Relaxed structures: P63/mmc MoS2(0001) on P63/mmc WSe2(0001)

1 cell of MoS2(0001) on 1 of WSe2(0001), with [2-1-10] along [11-20]; the film is strained by +3.9% and +3.9% in the plane and −1.6% along its normal. The learned potential PET-MAD placed the film on the substrate, for up to three pairs of terminations. DFT then relaxed up to 6 Å on each side of the interface, with the rest of the substrate held and the rest of the film rigid, and the same atoms of each slab alone.

The strained slab of P63/mmc MoS2(0001) alone (4 Mo and 8 S atoms), relaxed in r2SCAN+rVV10:
12
Lattice="3.2993 0 0 -1.6497 2.8573 0 0 0 34.56" pbc="T T F"
S 0.003 1.925 6.631
Mo 1.653 0.972 8.148
S 0.003 1.925 9.664
S 0 0.025 12.676
Mo 1.65 0.978 14.197
S -0.001 0.025 15.72
S 1.648 0.977 18.781
Mo -0.002 0.025 20.303
S 1.647 0.977 21.826
S -0.002 0.029 24.861
Mo 1.648 0.981 26.384
S -0.001 0.029 27.905
